Relaxed structures from a DFT study of these cases:
- MoCl5 adsorbed on dried amorphous SiO2, with strained, exposed Si and 1.4 free OH per nm²
- the reaction MoCl5 → MoCl4* + Cl* (opening one of the surface's Si-O bonds) on dried amorphous SiO2, with strained, exposed Si and 1.4 free OH per nm²

They can include metastable forms and reference structures, such as a clean host or a free molecule. Learned potentials proposed many of the starting structures, and made any amorphous part.

A slab (Cl5H8MoO58Si29, net moment 1 μB), relaxed in r2SCAN+rVV10 with the first 34 atoms held:
101
Lattice="12.0481 0 0 -0.1842 12.0409 0 0 0 30" pbc="T T F"
H 6.495 8.504 6
H 1.397 2.37 6.221
H 5.891 4.253 6.189
H 11.44 11.547 6.236
O 0.269 11.59 6.618
O 0.771 2.226 6.933
O 8.161 3.645 7.092
H 10.634 4.226 7.212
Si 6.606 3.958 7.436
Si 6.571 8.685 7.449
Si 0.771 0.764 7.654
O 7.192 10.182 7.744
H 2.94 4.14 7.884
Si 9.444 3.98 8.027
O 5.941 2.668 8.148
O 7.549 7.546 8.092
O 5.076 8.57 8.086
O 2.237 0.405 8.21
O 6.488 5.182 8.481
O 9.145 0.083 8.704
O 11.695 0.874 8.784
O 9.067 5.368 8.81
O 3.884 10.753 8.875
O 9.703 2.679 8.951
Si 7.654 6.183 8.968
Si 7.948 10.878 9
Si 3.326 0.06 9.346
Si 10.2 1.178 9.301
Si 4.285 9.267 9.312
O 8.806 9.659 9.647
O 2.968 8.441 9.835
O 6.863 11.426 10.101
O 5.329 9.28 10.562
O 2.308 11.819 10.685
Si 2.948 4.276 9.356
O 3.019 5.873 9.5
O 4.483 1.144 9.648
Si 5.337 2.512 9.643
O 4.313 3.697 10.002
O 1.715 3.619 10.212
O 7.373 6.429 10.539
Si 2.869 7.029 10.588
O 6.561 2.655 10.692
O 10.386 1.062 10.88
O 1.429 6.8 11.297
Si 9.169 9.537 11.253
O 4.144 7.069 11.609
O 9.098 3.216 11.652
O 9.05 8.004 11.748
O 10.594 10.146 11.697
Si 7.07 11.584 11.683
Si 1.33 3.287 11.77
Si 7.632 2.537 11.887
O 11.768 3.101 11.905
Si 5.05 8.394 11.935
O 7.996 0.948 11.992
Si 10.392 2.254 11.974
Si 7.761 7.049 11.972
O 8.037 10.357 12.061
Si 2.042 0.272 12.174
O 2.082 1.915 12.239
O 6.472 7.886 12.528
O 0.332 11.885 12.528
O 5.77 11.681 12.633
O 1.758 4.598 12.676
Si 1.231 6.152 12.773
O 4.228 9.291 12.981
Si 11.355 10.724 13.021
O 8.14 5.927 13.07
O 7.067 3.025 13.296
O 2.85 11.607 13.253
O 10.175 1.517 13.376
O 11.771 6.128 13.374
O 0.235 9.5 13.553
O 1.983 7.271 13.711
Si 3.606 10.375 14.01
O 10.258 11.26 14.144
Si 9.279 0.426 14.252
O 7.706 11.516 14.339
Si 6.092 11.921 14.253
Cl 4.841 5.156 14.391
Si 1.233 8.557 14.424
Si 8.456 5.614 14.627
O 6.222 1.369 14.841
Si 7.44 2.606 14.87
O 2.466 9.546 14.887
O 4.871 10.991 14.873
Si 11.451 6.393 14.968
O 8.323 4.097 15.08
O 9.827 6.361 15.072
O 8.716 1.61 15.276
H 7.195 7.387 15.355
O 0.166 7.779 15.42
O 7.264 6.434 15.508
O 0.033 5.238 15.912
H 11.626 4.394 15.955
Cl 4.822 7.902 16.375
Mo 5.413 5.718 16.492
Cl 6.204 3.314 16.678
Cl 3.496 5.102 17.467
Cl 6.665 5.96 18.359

A slab (Cl5H8MoO58Si29, net moment 1 μB), relaxed in r2SCAN+rVV10 with the first 34 atoms held:
101
Lattice="12.0481 0 0 -0.1842 12.0409 0 0 0 30" pbc="T T F"
H 6.495 8.504 6
H 1.397 2.37 6.221
H 5.891 4.253 6.189
H 11.44 11.547 6.236
O 0.269 11.59 6.618
O 0.771 2.226 6.933
O 8.161 3.645 7.092
H 10.634 4.226 7.212
Si 6.606 3.958 7.436
Si 6.571 8.685 7.449
Si 0.771 0.764 7.654
O 7.192 10.182 7.744
H 2.94 4.14 7.884
Si 9.444 3.98 8.027
O 5.941 2.668 8.148
O 7.549 7.546 8.092
O 5.076 8.57 8.086
O 2.237 0.405 8.21
O 6.488 5.182 8.481
O 9.145 0.083 8.704
O 11.695 0.874 8.784
O 9.067 5.368 8.81
O 3.884 10.753 8.875
O 9.703 2.679 8.951
Si 7.654 6.183 8.968
Si 7.948 10.878 9
Si 3.326 0.06 9.346
Si 10.2 1.178 9.301
Si 4.285 9.267 9.312
O 8.806 9.659 9.647
O 2.968 8.441 9.835
O 6.863 11.426 10.101
O 5.329 9.28 10.562
O 2.308 11.819 10.685
Si 3.088 4.314 9.328
O 3.154 5.904 9.498
Si 5.367 2.487 9.627
O 4.47 1.152 9.664
O 4.432 3.729 10.015
O 1.871 3.614 10.125
O 6.682 2.548 10.542
O 7.344 6.397 10.545
Si 2.865 7.034 10.585
O 10.442 1.154 10.892
O 1.384 6.761 11.189
Si 9.086 9.45 11.26
O 11.792 3.392 11.451
Si 1.354 3.359 11.636
O 10.535 10.047 11.598
Si 7.718 2.444 11.743
O 9.12 3.259 11.662
O 4.059 7.131 11.686
Si 7.118 11.576 11.717
Si 10.541 2.469 11.833
O 8.964 7.931 11.789
O 8.145 0.891 11.896
Si 7.67 6.964 12.029
Si 5.006 8.434 11.969
Si 1.935 0.302 12.101
O 7.994 10.296 12.122
O 1.932 1.936 12.188
O 0.241 11.847 12.285
O 6.407 7.868 12.538
O 1.769 4.612 12.609
Si 1.144 6.128 12.667
Si 11.311 10.706 12.848
O 5.927 11.743 12.833
O 4.215 9.403 13.004
O 6.955 2.85 13.082
O 7.97 5.807 13.122
O 11.671 6.046 13.224
O 2.633 11.6 13.228
O 10.809 2.025 13.355
O 0.117 9.499 13.498
O 1.845 7.258 13.623
O 10.278 11.471 13.865
Si 3.367 10.377 13.995
Si 10.263 0.95 14.419
Si 1.05 8.493 14.359
Si 5.799 11.937 14.46
Si 7.479 2.42 14.553
O 8.719 1.365 14.697
Si 8.24 5.453 14.711
Si 11.354 6.201 14.838
O 2.29 9.472 14.845
O 4.44 11.195 14.926
O 6.223 1.42 14.999
O 9.774 5.923 15.016
O 7.964 3.867 15.116
O 7.005 11.037 15.186
O -0.031 7.664 15.291
O 0.048 5.04 15.691
O 7.202 6.232 15.66
H 7.417 7.145 15.885
Cl 8.973 8.925 15.855
Cl 11.347 1.153 16.111
H 0.876 5.247 16.127
Mo 7.433 10.395 16.818
Cl 6.263 8.651 17.62
Cl 5.976 11.827 17.891
Cl 9.094 11.187 18.1

A slab (Cl5H8MoO58Si29, net moment 1 μB), relaxed in r2SCAN+rVV10 with the first 34 atoms held:
101
Lattice="12.0481 0 0 -0.1842 12.0409 0 0 0 30" pbc="T T F"
H 6.495 8.504 6
H 1.397 2.37 6.221
H 5.891 4.253 6.189
H 11.44 11.547 6.236
O 0.269 11.59 6.618
O 0.771 2.226 6.933
O 8.161 3.645 7.092
H 10.634 4.226 7.212
Si 6.606 3.958 7.436
Si 6.571 8.685 7.449
Si 0.771 0.764 7.654
O 7.192 10.182 7.744
H 2.94 4.14 7.884
Si 9.444 3.98 8.027
O 5.941 2.668 8.148
O 7.549 7.546 8.092
O 5.076 8.57 8.086
O 2.237 0.405 8.21
O 6.488 5.182 8.481
O 9.145 0.083 8.704
O 11.695 0.874 8.784
O 9.067 5.368 8.81
O 3.884 10.753 8.875
O 9.703 2.679 8.951
Si 7.654 6.183 8.968
Si 7.948 10.878 9
Si 3.326 0.06 9.346
Si 10.2 1.178 9.301
Si 4.285 9.267 9.312
O 8.806 9.659 9.647
O 2.968 8.441 9.835
O 6.863 11.426 10.101
O 5.329 9.28 10.562
O 2.308 11.819 10.685
Si 2.972 4.292 9.356
O 3.059 5.885 9.521
Si 5.34 2.508 9.637
O 4.485 1.143 9.652
O 4.33 3.698 10.005
O 1.739 3.641 10.209
O 7.398 6.4 10.557
Si 2.864 7.041 10.604
O 6.589 2.655 10.656
O 10.464 1.078 10.869
O 1.414 6.799 11.289
Si 9.12 9.53 11.272
O 9.168 3.244 11.559
O 4.107 7.118 11.656
O 10.536 10.166 11.714
Si 7.073 11.62 11.68
Si 7.728 2.517 11.77
Si 1.37 3.32 11.769
O 9.023 7.998 11.783
O 8.111 0.939 11.854
Si 10.455 2.29 11.931
O 11.809 3.154 11.897
Si 7.74 7.024 12.009
Si 5.047 8.424 11.956
O 7.966 10.339 12.079
Si 2.035 0.291 12.164
O 2.093 1.931 12.228
O 6.46 7.883 12.524
O 0.32 11.904 12.503
O 5.795 11.909 12.64
O 1.794 4.623 12.68
Si 1.227 6.164 12.775
O 4.298 9.386 13.003
Si 11.347 10.746 13.005
O 7.218 2.963 13.211
O 8.07 5.927 13.166
O 10.208 1.574 13.339
O 2.834 11.642 13.252
O 11.765 6.106 13.373
O 0.219 9.528 13.545
O 1.958 7.307 13.698
Si 3.61 10.436 14.026
O 10.266 11.304 14.141
Si 9.336 0.49 14.231
Si 6.266 0.057 14.274
O 7.7 11.683 14.305
Si 1.212 8.583 14.421
Cl 4.774 5.611 14.474
Si 8.337 5.636 14.745
Si 7.547 2.61 14.769
O 2.454 9.583 14.864
O 4.851 11.174 14.859
O 6.27 1.545 14.984
Si 11.444 6.362 14.969
O 9.823 6.189 15.111
O 7.98 4.129 15.248
O 8.827 1.698 15.262
O 0.113 7.791 15.385
H 7.309 7.478 15.63
O 7.294 6.512 15.69
O 0.115 5.264 15.916
H 11.755 4.402 16.018
Cl 5.12 8.408 16.278
Mo 5.203 6.104 16.651
Cl 5.456 3.831 17.102
Cl 3.107 6.078 17.415
Cl 6.433 6.514 18.517

A slab (Cl5H8MoO58Si29, net moment 1 μB), relaxed in r2SCAN+rVV10 with the first 34 atoms held:
101
Lattice="12.0481 0 0 -0.1842 12.0409 0 0 0 30" pbc="T T F"
H 6.495 8.504 6
H 1.397 2.37 6.221
H 5.891 4.253 6.189
H 11.44 11.547 6.236
O 0.269 11.59 6.618
O 0.771 2.226 6.933
O 8.161 3.645 7.092
H 10.634 4.226 7.212
Si 6.606 3.958 7.436
Si 6.571 8.685 7.449
Si 0.771 0.764 7.654
O 7.192 10.182 7.744
H 2.94 4.14 7.884
Si 9.444 3.98 8.027
O 5.941 2.668 8.148
O 7.549 7.546 8.092
O 5.076 8.57 8.086
O 2.237 0.405 8.21
O 6.488 5.182 8.481
O 9.145 0.083 8.704
O 11.695 0.874 8.784
O 9.067 5.368 8.81
O 3.884 10.753 8.875
O 9.703 2.679 8.951
Si 7.654 6.183 8.968
Si 7.948 10.878 9
Si 3.326 0.06 9.346
Si 10.2 1.178 9.301
Si 4.285 9.267 9.312
O 8.806 9.659 9.647
O 2.968 8.441 9.835
O 6.863 11.426 10.101
O 5.329 9.28 10.562
O 2.308 11.819 10.685
Si 2.978 4.295 9.354
O 3.073 5.886 9.52
Si 5.339 2.506 9.634
O 4.484 1.141 9.652
O 4.332 3.696 10.006
O 1.741 3.644 10.201
O 6.591 2.647 10.646
O 7.397 6.401 10.554
Si 2.862 7.041 10.601
O 10.466 1.078 10.87
O 1.4 6.802 11.261
Si 9.107 9.526 11.279
O 9.17 3.247 11.537
O 4.09 7.124 11.668
O 10.522 10.167 11.73
Si 7.069 11.624 11.682
Si 7.735 2.517 11.754
Si 1.368 3.326 11.759
O 9.013 7.996 11.786
O 8.118 0.939 11.852
Si 10.456 2.3 11.92
O 11.809 3.162 11.88
Si 7.74 7.004 12.017
Si 5.049 8.418 11.955
O 7.95 10.338 12.085
Si 2.028 0.295 12.16
O 2.089 1.935 12.22
O 6.448 7.855 12.525
O 0.312 11.914 12.497
O 5.791 11.932 12.642
O 1.774 4.636 12.668
Si 1.199 6.176 12.747
O 4.317 9.391 13.012
Si 11.335 10.762 13.011
O 8.077 5.885 13.144
O 7.223 2.968 13.191
O 10.21 1.603 13.337
O 11.734 6.129 13.334
O 2.822 11.641 13.255
O 0.221 9.56 13.566
O 1.939 7.313 13.671
Si 3.611 10.44 14.022
O 10.257 11.336 14.142
Si 9.33 0.525 14.227
Si 6.258 0.085 14.276
O 7.692 11.724 14.31
Si 1.203 8.581 14.415
Cl 4.612 5.038 14.567
Si 7.537 2.65 14.751
Si 8.283 5.698 14.764
Si 11.425 6.347 14.939
O 2.473 9.56 14.867
O 4.851 11.181 14.864
O 6.253 1.582 14.992
O 9.828 6.102 15.128
O 8.82 1.746 15.25
O 7.855 4.171 15.276
Cl 2.59 2.805 15.446
H 6.43 6.704 15.444
O 0.099 7.779 15.366
O 7.38 6.756 15.588
O 0.182 5.249 15.832
H 11.838 4.378 15.936
Mo 3.633 4.447 16.589
Cl 3.174 6.64 16.839
Cl 5.473 3.796 17.59
Cl 2.189 4.049 18.318

A slab (Cl5H8MoO58Si29, net moment 1 μB), relaxed in r2SCAN+rVV10 with the first 34 atoms held:
101
Lattice="12.0481 0 0 -0.1842 12.0409 0 0 0 30" pbc="T T F"
H 6.495 8.504 6
H 1.397 2.37 6.221
H 5.891 4.253 6.189
H 11.44 11.547 6.236
O 0.269 11.59 6.618
O 0.771 2.226 6.933
O 8.161 3.645 7.092
H 10.634 4.226 7.212
Si 6.606 3.958 7.436
Si 6.571 8.685 7.449
Si 0.771 0.764 7.654
O 7.192 10.182 7.744
H 2.94 4.14 7.884
Si 9.444 3.98 8.027
O 5.941 2.668 8.148
O 7.549 7.546 8.092
O 5.076 8.57 8.086
O 2.237 0.405 8.21
O 6.488 5.182 8.481
O 9.145 0.083 8.704
O 11.695 0.874 8.784
O 9.067 5.368 8.81
O 3.884 10.753 8.875
O 9.703 2.679 8.951
Si 7.654 6.183 8.968
Si 7.948 10.878 9
Si 3.326 0.06 9.346
Si 10.2 1.178 9.301
Si 4.285 9.267 9.312
O 8.806 9.659 9.647
O 2.968 8.441 9.835
O 6.863 11.426 10.101
O 5.329 9.28 10.562
O 2.308 11.819 10.685
Si 2.971 4.296 9.357
O 3.063 5.888 9.53
Si 5.339 2.509 9.637
O 4.486 1.142 9.652
O 4.328 3.698 10.003
O 1.738 3.648 10.21
O 7.375 6.419 10.544
Si 2.861 7.044 10.611
O 6.585 2.667 10.657
O 10.474 1.084 10.868
O 1.408 6.809 11.293
Si 9.108 9.539 11.277
O 9.172 3.252 11.541
O 4.098 7.128 11.671
O 10.518 10.182 11.729
Si 7.07 11.63 11.682
O 8.119 0.943 11.822
Si 7.737 2.519 11.758
Si 1.369 3.327 11.771
O 9.012 8.003 11.781
Si 10.457 2.301 11.925
O 11.81 3.165 11.891
Si 7.74 7.016 11.994
Si 5.046 8.428 11.96
O 7.942 10.334 12.083
Si 2.036 0.298 12.164
O 2.094 1.938 12.225
O 0.323 11.909 12.503
O 6.447 7.849 12.554
O 1.791 4.633 12.682
O 5.8 11.939 12.65
Si 1.215 6.172 12.778
O 4.319 9.401 13.011
Si 11.341 10.761 13.014
O 8.073 5.875 13.101
O 7.241 2.955 13.207
O 2.843 11.653 13.249
O 10.199 1.589 13.331
O 11.755 6.117 13.376
O 0.212 9.535 13.54
O 1.952 7.309 13.705
Si 3.619 10.452 14.03
Si 9.35 0.518 14.249
O 10.276 11.329 14.157
Si 6.273 0.083 14.288
O 7.71 11.725 14.3
Si 1.204 8.592 14.417
Si 8.311 5.653 14.701
Si 7.561 2.631 14.77
H 6.668 7.191 14.761
O 2.453 9.594 14.853
O 4.86 11.186 14.867
O 6.275 1.575 15.007
Si 11.414 6.369 14.969
O 9.795 6.181 15.076
O 8.841 1.734 15.272
O 7.897 4.17 15.262
O 7.211 6.696 15.395
O 0.106 7.8 15.386
O -0.018 5.203 15.906
Cl 4.649 7.846 16.172
H 0.784 5.392 16.396
Cl 7.552 9.225 16.897
Cl 5.601 5.13 17.482
Mo 6.496 7.261 17.468
Cl 8.483 6.288 18.088
Cl 5.769 7.973 19.435

A slab (Cl5H8MoO58Si29, net moment 1 μB), relaxed in r2SCAN+rVV10 with the first 34 atoms held:
101
Lattice="12.0481 0 0 -0.1842 12.0409 0 0 0 30" pbc="T T F"
H 6.495 8.504 6
H 1.397 2.37 6.221
H 5.891 4.253 6.189
H 11.44 11.547 6.236
O 0.269 11.59 6.618
O 0.771 2.226 6.933
O 8.161 3.645 7.092
H 10.634 4.226 7.212
Si 6.606 3.958 7.436
Si 6.571 8.685 7.449
Si 0.771 0.764 7.654
O 7.192 10.182 7.744
H 2.94 4.14 7.884
Si 9.444 3.98 8.027
O 5.941 2.668 8.148
O 7.549 7.546 8.092
O 5.076 8.57 8.086
O 2.237 0.405 8.21
O 6.488 5.182 8.481
O 9.145 0.083 8.704
O 11.695 0.874 8.784
O 9.067 5.368 8.81
O 3.884 10.753 8.875
O 9.703 2.679 8.951
Si 7.654 6.183 8.968
Si 7.948 10.878 9
Si 3.326 0.06 9.346
Si 10.2 1.178 9.301
Si 4.285 9.267 9.312
O 8.806 9.659 9.647
O 2.968 8.441 9.835
O 6.863 11.426 10.101
O 5.329 9.28 10.562
O 2.308 11.819 10.685
Si 3.093 4.316 9.326
O 3.161 5.906 9.492
Si 5.366 2.487 9.626
O 4.468 1.153 9.662
O 4.437 3.732 10.014
O 1.878 3.61 10.119
O 6.679 2.538 10.543
O 7.348 6.394 10.547
Si 2.865 7.032 10.582
O 10.44 1.157 10.892
O 1.384 6.747 11.179
Si 9.076 9.458 11.267
O 11.794 3.397 11.432
O 9.113 3.266 11.644
Si 1.356 3.359 11.627
O 10.513 10.07 11.629
Si 7.716 2.443 11.742
O 4.059 7.129 11.683
Si 7.107 11.581 11.715
Si 10.537 2.484 11.814
O 8.962 7.936 11.788
O 8.145 0.89 11.905
Si 7.672 6.964 12.031
Si 5.005 8.431 11.968
Si 1.934 0.299 12.101
O 7.973 10.296 12.126
O 1.926 1.934 12.185
O 0.239 11.849 12.288
O 6.404 7.863 12.539
O 1.769 4.606 12.604
Si 1.144 6.123 12.664
O 5.896 11.762 12.807
Si 11.312 10.715 12.871
O 4.215 9.401 13.004
O 6.96 2.855 13.082
O 7.981 5.812 13.129
O 11.67 6.032 13.217
O 2.629 11.595 13.229
O 10.797 2.061 13.345
O 0.11 9.506 13.518
O 1.839 7.27 13.6
O 10.312 11.503 13.911
Si 3.362 10.37 13.997
Si 10.268 0.988 14.418
Si 1.045 8.483 14.365
Si 5.786 11.94 14.438
Si 7.474 2.416 14.554
O 8.721 1.365 14.707
Si 8.241 5.441 14.714
Si 11.364 6.179 14.837
O 2.286 9.466 14.847
O 4.439 11.191 14.924
O 6.217 1.417 14.99
O 9.785 5.876 15.03
O 7.973 3.854 15.121
O 7.016 11.04 15.11
O -0.04 7.645 15.28
Cl 8.918 8.857 15.519
O 0.174 5.105 15.691
O 7.19 6.19 15.67
H 11.9 4.202 15.759
H 7.325 7.132 15.822
Cl 11.372 1.315 16.094
Mo 7.551 10.351 16.689
Cl 6.377 8.657 17.573
Cl 9.359 10.998 17.845
Cl 6.269 11.853 17.88

A slab (H8O58Si29), relaxed in r2SCAN+rVV10 with the first 34 atoms held:
95
Lattice="12.0481 0 0 -0.1842 12.0409 0 0 0 30" pbc="T T F"
H 6.495 8.504 6
H 1.397 2.37 6.221
H 5.891 4.253 6.189
H 11.44 11.547 6.236
O 0.269 11.59 6.618
O 0.771 2.226 6.933
O 8.161 3.645 7.092
H 10.634 4.226 7.212
Si 6.606 3.958 7.436
Si 6.571 8.685 7.449
Si 0.771 0.764 7.654
O 7.192 10.182 7.744
H 2.94 4.14 7.884
Si 9.444 3.98 8.027
O 5.941 2.668 8.148
O 7.549 7.546 8.092
O 5.076 8.57 8.086
O 2.237 0.405 8.21
O 6.488 5.182 8.481
O 9.145 0.083 8.704
O 11.695 0.874 8.784
O 9.067 5.368 8.81
O 3.884 10.753 8.875
O 9.703 2.679 8.951
Si 7.654 6.183 8.968
Si 7.948 10.878 9
Si 3.326 0.06 9.346
Si 10.2 1.178 9.301
Si 4.285 9.267 9.312
O 8.806 9.659 9.647
O 2.968 8.441 9.835
O 6.863 11.426 10.101
O 5.329 9.28 10.562
O 2.308 11.819 10.685
Si 2.984 4.293 9.356
O 3.071 5.886 9.523
Si 5.343 2.503 9.634
O 4.483 1.142 9.651
O 4.342 3.699 10.007
O 1.753 3.636 10.206
O 6.601 2.626 10.64
O 7.389 6.405 10.551
Si 2.863 7.04 10.606
O 10.457 1.072 10.87
O 1.408 6.794 11.279
Si 9.113 9.525 11.274
O 9.171 3.238 11.549
O 4.099 7.121 11.665
O 10.53 10.161 11.719
Si 7.068 11.619 11.684
Si 7.733 2.515 11.763
Si 1.374 3.32 11.764
O 9.015 7.994 11.782
O 8.114 0.934 11.887
Si 10.461 2.293 11.923
O 11.814 3.155 11.87
Si 7.738 7.008 12.01
Si 5.05 8.42 11.955
O 7.958 10.337 12.084
Si 2.029 0.291 12.162
O 2.094 1.93 12.231
O 6.457 7.874 12.526
O 0.312 11.909 12.495
O 5.788 11.914 12.643
O 1.784 4.624 12.678
Si 1.206 6.163 12.765
O 4.312 9.384 13.013
Si 11.335 10.756 13.005
O 8.067 5.895 13.138
O 7.201 2.987 13.185
O 10.231 1.588 13.338
O 2.823 11.633 13.255
O 11.741 6.107 13.35
O 0.22 9.553 13.561
O 1.94 7.305 13.687
Si 3.604 10.431 14.025
O 10.243 11.32 14.128
Si 9.321 0.518 14.211
Si 6.255 0.073 14.278
O 7.686 11.702 14.325
Si 1.195 8.574 14.419
Si 7.519 2.652 14.745
Si 8.247 5.689 14.759
Si 11.4 6.345 14.948
O 2.466 9.555 14.869
O 4.851 11.164 14.865
O 6.246 1.574 14.975
O 9.79 6.138 15.102
O 8.807 1.747 15.221
O 7.837 4.17 15.277
H 7.22 7.569 15.407
O 0.081 7.778 15.363
O 7.222 6.627 15.584
O 0.098 5.25 15.883
H 11.713 4.404 16.011

A slab (H8O58Si29), relaxed in r2SCAN+rVV10 with the first 34 atoms held:
95
Lattice="12.0481 0 0 -0.1842 12.0409 0 0 0 30" pbc="T T F"
H 6.495 8.504 6
H 1.397 2.37 6.221
H 5.891 4.253 6.189
H 11.44 11.547 6.236
O 0.269 11.59 6.618
O 0.771 2.226 6.933
O 8.161 3.645 7.092
H 10.634 4.226 7.212
Si 6.606 3.958 7.436
Si 6.571 8.685 7.449
Si 0.771 0.764 7.654
O 7.192 10.182 7.744
H 2.94 4.14 7.884
Si 9.444 3.98 8.027
O 5.941 2.668 8.148
O 7.549 7.546 8.092
O 5.076 8.57 8.086
O 2.237 0.405 8.21
O 6.488 5.182 8.481
O 9.145 0.083 8.704
O 11.695 0.874 8.784
O 9.067 5.368 8.81
O 3.884 10.753 8.875
O 9.703 2.679 8.951
Si 7.654 6.183 8.968
Si 7.948 10.878 9
Si 3.326 0.06 9.346
Si 10.2 1.178 9.301
Si 4.285 9.267 9.312
O 8.806 9.659 9.647
O 2.968 8.441 9.835
O 6.863 11.426 10.101
O 5.329 9.28 10.562
O 2.308 11.819 10.685
Si 3.058 4.285 9.36
O 3.138 5.879 9.518
O 4.479 1.135 9.642
Si 5.375 2.461 9.633
O 4.422 3.692 10.027
O 1.83 3.622 10.201
O 7.365 6.403 10.545
O 6.687 2.395 10.583
Si 2.869 7.03 10.592
O 10.392 1.057 10.875
O 1.4 6.757 11.226
Si 9.115 9.492 11.257
O 9.152 3.201 11.591
O 10.556 10.103 11.624
O 11.815 3.173 11.743
Si 1.381 3.317 11.739
O 4.087 7.117 11.669
Si 7.048 11.572 11.704
Si 7.725 2.481 11.791
O 8.999 7.969 11.775
Si 10.49 2.291 11.926
Si 7.704 7.007 12.006
Si 5.025 8.423 11.958
O 7.968 10.312 12.077
Si 1.991 0.281 12.152
O 8.145 0.879 12.157
O 2.06 1.92 12.237
O 0.271 11.893 12.434
O 6.438 7.89 12.521
O 5.737 11.873 12.606
O 1.755 4.62 12.668
Si 1.161 6.155 12.721
Si 11.272 10.755 12.935
O 4.256 9.377 12.999
O 7.011 3.072 13.076
O 8.012 5.886 13.126
O 11.687 6.09 13.288
O 2.757 11.615 13.257
O 10.35 1.612 13.351
O 1.866 7.32 13.633
O 0.134 9.578 13.582
O 10.069 11.311 13.917
Si 9.169 0.548 13.967
Si 3.533 10.407 14.02
Si 6.175 0.043 14.264
Si 1.114 8.568 14.395
O 7.577 11.656 14.374
Si 7.336 2.696 14.633
Si 8.179 5.685 14.745
O 6.1 1.587 14.871
O 8.656 1.813 14.942
Si 11.351 6.3 14.894
O 2.395 9.53 14.856
O 4.77 11.145 14.855
O 9.746 6.067 15.072
O 7.657 4.19 15.225
O 0.011 7.739 15.323
O 7.219 6.677 15.583
H 7.411 7.617 15.575
O 0.078 5.203 15.801
H 11.727 4.336 15.892

A slab (Cl5H8MoO58Si29, net moment 1 μB), relaxed in r2SCAN+rVV10 with the first 34 atoms held:
101
Lattice="12.0481 0 0 -0.1842 12.0409 0 0 0 30" pbc="T T F"
H 6.495 8.504 6
H 1.397 2.37 6.221
H 5.891 4.253 6.189
H 11.44 11.547 6.236
O 0.269 11.59 6.618
O 0.771 2.226 6.933
O 8.161 3.645 7.092
H 10.634 4.226 7.212
Si 6.606 3.958 7.436
Si 6.571 8.685 7.449
Si 0.771 0.764 7.654
O 7.192 10.182 7.744
H 2.94 4.14 7.884
Si 9.444 3.98 8.027
O 5.941 2.668 8.148
O 7.549 7.546 8.092
O 5.076 8.57 8.086
O 2.237 0.405 8.21
O 6.488 5.182 8.481
O 9.145 0.083 8.704
O 11.695 0.874 8.784
O 9.067 5.368 8.81
O 3.884 10.753 8.875
O 9.703 2.679 8.951
Si 7.654 6.183 8.968
Si 7.948 10.878 9
Si 3.326 0.06 9.346
Si 10.2 1.178 9.301
Si 4.285 9.267 9.312
O 8.806 9.659 9.647
O 2.968 8.441 9.835
O 6.863 11.426 10.101
O 5.329 9.28 10.562
O 2.308 11.819 10.685
Si 2.972 4.295 9.357
O 3.063 5.888 9.529
Si 5.34 2.509 9.637
O 4.486 1.142 9.652
O 4.328 3.698 10.003
O 1.738 3.647 10.209
O 7.375 6.418 10.545
Si 2.861 7.044 10.61
O 6.585 2.666 10.657
O 10.474 1.083 10.868
O 1.408 6.808 11.292
Si 9.108 9.538 11.277
O 9.172 3.251 11.542
O 4.099 7.127 11.67
O 10.518 10.181 11.728
Si 7.069 11.63 11.682
O 8.118 0.943 11.825
Si 7.737 2.519 11.759
Si 1.369 3.327 11.771
O 9.012 8.002 11.78
Si 10.457 2.3 11.925
O 11.81 3.164 11.89
Si 7.74 7.016 11.994
Si 5.047 8.427 11.96
O 7.942 10.334 12.083
Si 2.036 0.297 12.164
O 2.094 1.937 12.225
O 0.322 11.909 12.503
O 6.447 7.85 12.554
O 1.791 4.633 12.681
O 5.8 11.936 12.651
Si 1.216 6.171 12.776
O 4.318 9.4 13.011
Si 11.34 10.76 13.014
O 8.073 5.876 13.102
O 7.239 2.957 13.207
O 2.842 11.652 13.25
O 10.2 1.588 13.332
O 11.756 6.115 13.375
O 0.212 9.535 13.541
O 1.953 7.308 13.705
Si 3.619 10.451 14.029
Si 9.349 0.517 14.249
O 10.275 11.328 14.156
Si 6.273 0.081 14.289
O 7.709 11.724 14.3
Si 1.204 8.592 14.416
Si 8.312 5.652 14.702
Si 7.558 2.631 14.77
H 6.678 7.198 14.766
O 2.454 9.591 14.854
O 4.86 11.183 14.867
O 6.274 1.574 15.006
Si 11.416 6.365 14.969
O 9.797 6.176 15.077
O 8.839 1.735 15.27
O 7.895 4.171 15.263
O 7.22 6.702 15.4
O 0.107 7.798 15.385
O -0.019 5.201 15.908
Cl 4.665 7.805 16.114
H 0.796 5.379 16.381
Cl 7.501 9.256 16.992
Cl 5.627 5.084 17.543
Mo 6.462 7.245 17.469
Cl 8.491 6.361 18.052
Cl 5.609 7.914 19.399
